Relaxed structures: Fm-3m Pb(100) on R-3c TeO3(11-20)

6 cells of Pb(100) on 2 of TeO3(11-20), with [011] along [2-201]; the film is strained by +4.2% and −4.5% in the plane and +0.5% along its normal. The learned potential PET-MAD placed the film on the substrate, for up to three pairs of terminations. DFT then relaxed up to 6 Å on each side of the interface, with the rest of the substrate held and the rest of the film rigid, and the same atoms of each slab alone.

The interface (O96Pb30Te32), relaxed in r2SCAN+rVV10:
158
Lattice="0.579 7.096 0 -10.3623 0 0 0 0 44.8" pbc="T T F"
O -8.344 4.257 6.52
O -3.162 4.257 6.52
O -6.312 6.38 6.533
O -1.131 6.38 6.533
O -7.629 1.771 7.255
O -2.448 1.771 7.255
Te -7.554 3.589 7.978
Te -2.373 3.589 7.978
Te -7.122 7.051 7.979
Te -1.941 7.051 7.979
O -9.447 0.445 8.683
O -4.266 0.445 8.683
O -5.807 3.103 8.681
O -0.626 3.103 8.681
O -7.344 5.32 8.865
O -2.162 5.32 8.865
O -6.762 0.578 9.52
O -1.581 0.578 9.52
O -8.492 2.97 9.521
O -3.311 2.97 9.521
O -4.752 5.321 9.64
O 0.429 5.321 9.64
Te -4.92 3.556 10.376
Te 0.261 3.556 10.376
Te -9.757 7.085 10.374
Te -4.576 7.085 10.374
O -5.038 1.774 11.077
O 0.143 1.774 11.077
O -6.556 4.053 11.229
O -1.375 4.053 11.229
O -8.121 6.593 11.229
O -2.94 6.593 11.229
O -9.123 4.075 11.953
O -3.942 4.075 11.953
O -5.55 6.572 11.956
O -0.369 6.572 11.956
O -7.626 1.774 12.12
O -2.445 1.774 12.12
Te -7.772 0 12.846
Te -2.591 0 12.846
Te -7.482 3.548 12.846
Te -2.301 3.548 12.846
O -7.337 5.322 13.532
O -2.156 5.322 13.532
O -9.39 0.499 13.723
O -4.209 0.499 13.723
O -5.863 3.049 13.723
O -0.682 3.049 13.723
O -6.8 0.499 14.41
O -1.619 0.499 14.41
O -8.454 3.049 14.41
O -3.273 3.049 14.41
O -4.747 5.322 14.601
O 0.434 5.322 14.601
Te -5.181 0 15.287
Te 0 0 15.287
Te -4.892 3.548 15.287
Te 0.289 3.548 15.287
O -5.036 1.774 15.974
O 0.145 1.774 15.974
O -6.51 4.047 16.165
O -1.329 4.047 16.165
O -8.165 6.597 16.165
O -2.983 6.597 16.165
O -9.101 4.047 16.851
O -3.92 4.047 16.851
O -5.574 6.597 16.851
O -0.393 6.597 16.851
O -7.627 1.774 17.042
O -2.446 1.774 17.042
Te -7.772 0 17.729
Te -2.591 0 17.729
Te -7.482 3.548 17.729
Te -2.301 3.548 17.729
O -7.337 5.322 18.415
O -2.156 5.322 18.415
O -9.39 0.499 18.606
O -4.209 0.499 18.606
O -5.863 3.049 18.606
O -0.682 3.049 18.606
O -6.8 0.499 19.293
O -1.619 0.499 19.293
O -8.454 3.049 19.293
O -3.273 3.049 19.293
O -4.747 5.322 19.484
O 0.434 5.322 19.484
Te -5.181 0 20.17
Te 0 0 20.17
Te -4.892 3.548 20.17
Te 0.289 3.548 20.17
O -10.214 1.778 20.872
O -5.047 1.776 20.872
O -2.958 6.574 21.034
O -6.499 4.032 21.113
O -1.323 4.098 21.066
O -8.203 6.593 21.148
O -9.12 4.016 21.784
O -3.952 4.03 21.783
O -5.587 6.621 21.769
O -0.355 6.63 21.773
O -2.437 1.816 21.881
O -7.664 1.753 22.076
Te -2.571 0.039 22.575
Te -2.303 3.571 22.603
Te -7.493 3.542 22.666
Te -7.209 7.056 22.723
O -2.152 5.341 23.341
O -4.232 0.585 23.381
O -7.316 5.277 23.43
O -0.699 2.981 23.521
O -5.94 2.886 23.674
O -9.268 0.553 23.869
O -4.781 5.247 24.03
O -9.851 5.346 24.094
O -1.745 0.503 24.213
O -3.157 3.079 24.305
O -8.432 3.109 24.405
O -6.695 0.363 24.461
Te -4.839 3.591 25.038
Te 0.201 3.668 25.028
Te -4.312 6.897 24.971
Te 0.442 6.95 25.213
O -4.893 1.711 25.909
O 0.116 1.796 25.957
Pb -7.609 1.395 26.382
O -8.252 6.57 26.429
O -5.618 6.803 27.362
O -1.748 3.651 27.624
O -2.75 6.219 27.811
Pb -7.169 5.304 27.902
Pb -0.608 5.56 27.99
Pb -3.769 4.318 28.228
Pb -4.525 0.904 28.25
Pb -0.699 1.841 28.334
Pb -9.115 3.122 30.636
Pb -8.791 6.456 30.731
Pb -5.47 6.449 30.946
Pb -5.806 2.957 30.961
Pb -1.883 6.598 31.023
Pb -2.239 3.062 31.052
Pb -7.53 1.268 33.296
Pb -4.076 1.268 33.296
Pb -0.622 1.268 33.296
Pb -7.241 4.816 33.296
Pb -3.787 4.816 33.296
Pb -0.333 4.816 33.296
Pb -9.119 3.036 35.869
Pb -5.665 3.036 35.869
Pb -2.211 3.036 35.869
Pb -8.83 6.584 35.869
Pb -5.376 6.584 35.869
Pb -1.922 6.584 35.869
Pb -7.531 1.265 38.25
Pb -4.077 1.265 38.25
Pb -0.623 1.265 38.25
Pb -7.242 4.813 38.25
Pb -3.788 4.813 38.25
Pb -0.334 4.813 38.25

The strained slab of Fm-3m Pb(100) alone (Pb30), relaxed in r2SCAN+rVV10:
30
Lattice="0.579 7.096 0 -10.3623 0 0 0 0 23.04" pbc="T T F"
Pb -7.537 1.183 6.469
Pb -4.083 1.183 6.469
Pb -0.629 1.183 6.469
Pb -7.248 4.731 6.469
Pb -3.794 4.731 6.469
Pb -0.34 4.731 6.469
Pb -9.12 2.957 8.841
Pb -5.666 2.957 8.841
Pb -2.212 2.957 8.841
Pb -8.831 6.505 8.841
Pb -5.377 6.505 8.841
Pb -1.923 6.505 8.841
Pb -7.534 1.186 11.513
Pb -4.08 1.186 11.513
Pb -0.626 1.186 11.513
Pb -7.245 4.734 11.513
Pb -3.791 4.734 11.513
Pb -0.337 4.734 11.513
Pb -9.123 2.954 14.086
Pb -5.669 2.954 14.086
Pb -2.215 2.954 14.086
Pb -8.834 6.502 14.086
Pb -5.38 6.502 14.086
Pb -1.926 6.502 14.086
Pb -7.536 1.182 16.467
Pb -4.082 1.182 16.467
Pb -0.627 1.182 16.467
Pb -7.246 4.73 16.467
Pb -3.792 4.73 16.467
Pb -0.338 4.73 16.467

The interface (O96Pb30Te32), relaxed in r2SCAN+rVV10:
158
Lattice="0.579 7.096 0 -10.3623 0 0 0 0 44.8" pbc="T T F"
O -7.035 4.416 6.568
O -1.854 4.416 6.568
O -8.545 4.467 6.899
O -3.364 4.467 6.899
O -7.636 1.899 7.521
O -2.455 1.899 7.521
Te -7.199 7.064 8.225
Te -2.018 7.064 8.225
Te -7.462 3.609 8.306
Te -2.281 3.609 8.306
O -9.472 0.454 8.982
O -4.29 0.454 8.982
O -5.741 3.082 9.002
O -0.56 3.082 9.002
O -7.282 5.298 9.159
O -2.101 5.298 9.159
O -6.789 0.554 9.763
O -1.608 0.554 9.763
O -8.458 2.973 9.822
O -3.277 2.973 9.822
O -9.897 5.318 9.941
O -4.716 5.318 9.941
Te -4.891 3.552 10.685
Te 0.29 3.552 10.685
Te -9.781 7.089 10.672
Te -4.6 7.089 10.672
O -5.048 1.767 11.378
O 0.133 1.767 11.378
O -6.537 4.05 11.529
O -1.356 4.05 11.529
O -8.136 6.601 11.526
O -2.955 6.601 11.526
O -5.563 6.564 12.245
O -0.382 6.564 12.245
O -9.119 4.079 12.264
O -3.938 4.079 12.264
O -7.629 1.775 12.416
O -2.448 1.775 12.416
Te -7.772 0 13.143
Te -2.591 0 13.143
Te -7.482 3.548 13.143
Te -2.301 3.548 13.143
O -7.337 5.322 13.83
O -2.156 5.322 13.83
O -9.39 0.499 14.021
O -4.209 0.499 14.021
O -5.863 3.049 14.021
O -0.682 3.049 14.021
O -6.8 0.499 14.707
O -1.619 0.499 14.707
O -8.454 3.049 14.707
O -3.273 3.049 14.707
O -4.747 5.322 14.899
O 0.434 5.322 14.899
Te -5.181 0 15.585
Te 0 0 15.585
Te -4.892 3.548 15.585
Te 0.289 3.548 15.585
O -5.036 1.774 16.271
O 0.145 1.774 16.271
O -6.51 4.047 16.462
O -1.329 4.047 16.462
O -8.165 6.597 16.462
O -2.983 6.597 16.462
O -9.101 4.047 17.149
O -3.92 4.047 17.149
O -5.574 6.597 17.149
O -0.393 6.597 17.149
O -7.627 1.774 17.34
O -2.446 1.774 17.34
Te -7.772 0 18.026
Te -2.591 0 18.026
Te -7.482 3.548 18.026
Te -2.301 3.548 18.026
O -7.337 5.322 18.713
O -2.156 5.322 18.713
O -9.39 0.499 18.904
O -4.209 0.499 18.904
O -5.863 3.049 18.904
O -0.682 3.049 18.904
O -6.8 0.499 19.59
O -1.619 0.499 19.59
O -8.454 3.049 19.59
O -3.273 3.049 19.59
O -4.747 5.322 19.782
O 0.434 5.322 19.782
Te -5.181 0 20.468
Te 0 0 20.468
Te -4.892 3.548 20.468
Te 0.289 3.548 20.468
O -5.039 1.773 21.175
O 0.142 1.774 21.175
O -6.502 4.056 21.393
O -1.338 4.056 21.368
O -8.165 6.579 21.379
O -2.989 6.565 21.381
O -9.123 4.025 22.088
O -3.957 4.021 22.094
O -5.549 6.615 22.079
O -0.37 6.611 22.079
O -7.628 1.776 22.28
O -2.47 1.757 22.256
Te -2.312 3.537 22.913
Te -7.482 3.554 22.945
Te -7.186 7.087 22.932
Te -2.01 7.073 22.934
O -7.317 5.32 23.682
O -2.131 5.297 23.67
O -0.677 2.952 23.792
O -4.161 0.537 23.887
O -9.343 0.564 23.869
O -5.885 2.967 23.905
O -9.891 5.32 24.458
O -4.747 5.289 24.474
O -6.801 0.48 24.581
O -1.621 0.483 24.581
O -8.402 3.102 24.7
O -3.177 3.072 24.662
Te 0.21 3.588 25.329
Te -4.897 3.576 25.406
Te -4.563 6.925 25.379
Te -9.716 6.952 25.371
O -10.188 1.645 26.142
O -5.027 1.611 26.167
O -8.165 6.488 26.344
O -3.027 6.423 26.356
Pb -2.493 1.226 26.856
Pb -7.585 1.269 26.939
O -5.595 6.462 26.947
O -0.402 6.506 26.907
Pb -7.161 4.784 27.651
Pb -3.353 4.962 28.335
Pb -0.015 4.818 28.557
Pb 0.039 1.309 29.235
Pb -5.261 0.121 30.308
Pb -7.686 6.345 30.357
Pb -5.331 3.554 30.645
Pb -1.552 6.6 30.84
Pb -2.046 3.07 30.948
Pb -8.66 3.274 31.101
Pb -7.214 1.45 33.289
Pb -3.76 1.45 33.289
Pb -0.305 1.45 33.289
Pb -6.924 4.998 33.289
Pb -3.47 4.998 33.289
Pb -0.016 4.998 33.289
Pb -8.803 3.217 35.862
Pb -5.349 3.217 35.862
Pb -1.894 3.217 35.862
Pb -8.513 6.765 35.862
Pb -5.059 6.765 35.862
Pb -1.605 6.765 35.862
Pb -7.215 1.446 38.243
Pb -3.761 1.446 38.243
Pb -0.307 1.446 38.243
Pb -6.925 4.994 38.243
Pb -3.471 4.994 38.243
Pb -0.017 4.994 38.243
